Relaxed point defects in Nb2AlFeMn2 (Cmcm)

Each is one defect in a periodic cell, named by the atoms that it adds and removes. Nearby atoms may have rearranged, and its site needn't be the most stable one. Unless it was free, the lattice is the bulk crystal's, which may come from another functional.

One Nb vacancy (Al8Fe8Mn16Nb15, net moment 0.9 μB), relaxed in r2SCAN:
47
Lattice="-4.9953 0 8.0141 -4.9953 0 -8.0141 4.9953 -8.4744 0" pbc="T T T"
Fe -2.5 -5.675 -6.153
Mn -3.767 -3.55 -6.154
Mn -1.29 -7.726 -6.004
Fe -4.989 -1.457 -6.01
Nb 0.013 -5.655 -4.518
Nb -2.509 -1.413 -4.531
Al -2.512 -4.257 -4.071
Al 0.003 -8.469 -4.001
Nb -2.485 -7.064 -3.487
Nb -4.979 -2.815 -3.531
Fe 0.009 -7.016 -1.98
Mn -3.795 -4.955 -1.998
Mn -1.222 -4.963 -2.021
Fe -2.503 -2.797 -2.033
Mn -6.279 -0.746 -1.998
Mn -3.711 -0.733 -1.998
Mn -1.296 -0.734 -2.001
Mn 1.22 -4.921 -1.852
Nb -2.513 -7.056 -0.491
Nb 2.506 -7.062 -0.469
Nb -4.937 -2.793 -0.491
Nb -0.056 -2.799 -0.505
Al -2.477 -4.224 0.005
Al -4.996 0 0.009
Al -0.001 -0.002 -0.004
Al -4.942 -5.667 0.531
Nb -0.066 -5.681 0.513
Nb -7.5 -1.39 0.481
Nb -2.492 -1.4 0.507
Mn -6.237 -3.551 1.844
Mn -3.713 -7.732 2.005
Mn -1.295 -7.744 2.025
Mn 1.279 -7.725 2.032
Fe -2.511 -5.68 2.034
Mn -3.782 -3.507 2.031
Mn -1.214 -3.513 2.04
Fe -5.015 -1.458 2.015
Nb -2.497 -1.415 3.508
Nb -0.023 -5.66 3.563
Al -0.015 -8.473 4.022
Al -2.487 -4.233 4.099
Nb -2.522 -7.064 4.546
Nb -5.02 -2.828 4.494
Fe -0.028 -7.006 6.032
Mn -3.713 -0.737 6.009
Fe -2.512 -2.79 6.144
Mn -1.259 -4.906 6.247

One Mn vacancy (Al8Fe8Mn15Nb16, net moment 0.8 μB), relaxed in r2SCAN:
47
Lattice="-4.9953 0 8.0141 -4.9953 0 -8.0141 4.9953 -8.4744 0" pbc="T T T"
Mn -1.29 -7.743 -6.011
Fe -2.489 -5.681 -6.011
Mn -3.755 -3.494 -6.011
Fe -5.006 -1.445 -6.011
Nb -0.032 -5.715 -4.469
Nb -2.489 -1.413 -4.505
Al -2.482 -4.23 -4.006
Al -5.002 -0.006 -4.003
Nb -2.508 -7.055 -3.502
Nb -5.01 -2.823 -3.522
Fe -0.004 -7.016 -2.001
Mn -3.8 -4.953 -1.997
Mn -1.232 -4.968 -1.975
Mn 1.196 -4.953 -2.01
Fe -2.507 -2.783 -1.986
Mn -6.286 -0.722 -1.998
Mn -3.707 -0.719 -2.019
Mn -1.29 -0.722 -2.009
Nb -5.034 -2.803 -0.585
Nb -2.5 -7.055 -0.497
Nb 2.488 -7.055 -0.505
Nb -0.015 -2.823 -0.485
Al 0.003 -8.472 0
Al -7.477 -4.23 -0.001
Al -2.575 -4.206 0.036
Al -0.007 -0.006 -0.004
Nb -5.027 -5.715 0.462
Nb -0.015 -5.638 0.502
Nb -7.484 -1.413 0.498
Nb -2.486 -1.357 0.47
Mn -3.72 -7.772 2.004
Mn -1.288 -7.744 2.004
Mn 1.289 -7.724 2.004
Fe -2.645 -5.677 2.004
Mn -6.012 -3.577 2.004
Mn -1.259 -3.475 2.004
Fe -4.785 -1.501 2.004
Nb -0.015 -5.638 3.505
Nb -2.486 -1.357 3.537
Al 0.003 -8.472 4.007
Al -2.575 -4.206 3.972
Nb -2.5 -7.055 4.504
Nb -5.034 -2.803 4.592
Fe -0.004 -7.016 6.008
Mn -1.232 -4.968 5.982
Fe -2.507 -2.783 5.993
Mn -3.707 -0.719 6.026

One Fe vacancy (Al8Fe7Mn16Nb16, net moment 0.4 μB), relaxed in r2SCAN:
47
Lattice="-4.9953 0 8.0141 -4.9953 0 -8.0141 4.9953 -8.4744 0" pbc="T T T"
Mn -1.274 -7.734 -6.011
Fe -2.48 -5.674 -6.011
Mn -3.789 -3.52 -6.011
Fe -4.995 -1.438 -6.011
Nb 0 -5.649 -4.5
Nb -2.588 -1.416 -4.475
Al 0 -8.463 -3.987
Al -2.492 -4.244 -4.008
Nb -2.502 -7.073 -3.507
Nb -4.995 -2.84 -3.511
Fe 0 -7.04 -1.977
Mn -3.782 -4.987 -2.007
Mn -1.213 -4.987 -2
Mn 1.213 -4.987 -2
Fe -2.498 -2.8 -2.004
Mn -6.283 -0.739 -1.982
Mn -3.708 -0.739 -1.982
Mn -1.288 -0.739 -2.025
Nb -4.995 -2.872 -0.6
Nb -2.494 -7.073 -0.5
Nb 2.494 -7.073 -0.5
Nb 0 -2.84 -0.496
Al -7.487 -4.244 0.001
Al -2.504 -4.244 0.001
Al -4.995 -0.089 0.045
Nb 0 -5.683 0.502
Nb -4.995 -5.649 0.493
Nb -7.583 -1.416 0.468
Nb -2.407 -1.416 0.468
Mn -1.324 -7.774 2.004
Mn 1.324 -7.774 2.004
Mn -3.722 -7.734 2.004
Fe -2.516 -5.674 2.004
Mn -1.207 -3.52 2.004
Mn -6.211 -3.345 2.004
Mn -3.779 -3.345 2.004
Nb 0 -5.683 3.505
Nb -2.407 -1.416 3.539
Al -2.504 -4.244 4.006
Al -4.995 -0.089 3.962
Nb -2.494 -7.073 4.507
Nb -4.995 -2.872 4.607
Fe 0 -7.04 5.984
Mn -1.213 -4.987 6.007
Fe -2.498 -2.8 6.011
Mn -3.708 -0.739 5.989
Al 0 -8.463 7.994

One Al vacancy (Al7Fe8Mn16Nb16), relaxed in r2SCAN:
47
Lattice="-4.9953 0 8.0141 -4.9953 0 -8.0141 4.9953 -8.4744 0" pbc="T T T"
Mn -1.259 -7.788 -6.17
Fe -4.995 -1.434 -6.151
Fe -2.483 -5.698 -6.015
Mn -3.781 -3.49 -6.004
Nb 0 -5.651 -4.535
Nb -2.477 -1.415 -4.483
Al -4.995 -0.015 -4.084
Al -2.487 -4.237 -4.007
Nb -2.477 -7.059 -3.531
Nb -4.995 -2.824 -3.506
Fe 0 -7.035 -2.039
Mn -3.781 -4.984 -2.01
Mn -1.208 -4.968 -2.006
Mn 1.208 -4.968 -2.006
Fe -2.482 -2.776 -1.999
Mn -6.283 -0.723 -2.027
Mn -3.707 -0.723 -2.027
Mn -1.259 -0.685 -1.844
Nb -2.433 -7.033 -0.506
Nb 2.433 -7.033 -0.506
Nb -4.995 -2.833 -0.508
Nb 0 -2.837 -0.48
Al -2.498 -4.237 0
Al 2.498 -4.237 0
Al -4.995 0 0
Nb -4.995 -5.637 0.48
Nb 0 -5.641 0.507
Nb -7.428 -1.441 0.506
Nb -2.563 -1.441 0.506
Mn -3.736 -7.788 1.844
Mn -1.288 -7.751 2.027
Mn 1.288 -7.751 2.027
Fe -2.513 -5.698 1.999
Mn -6.203 -3.506 2.006
Mn -3.788 -3.506 2.006
Mn -1.214 -3.49 2.01
Fe -4.995 -1.439 2.039
Nb 0 -5.65 3.505
Nb -2.518 -1.415 3.531
Al -2.508 -4.237 4.007
Al 0 -8.459 4.084
Nb -2.518 -7.059 4.483
Nb -4.995 -2.823 4.535
Mn -1.214 -4.984 6.004
Fe -2.513 -2.776 6.015
Fe 0 -7.04 6.15
Mn -3.736 -0.685 6.17
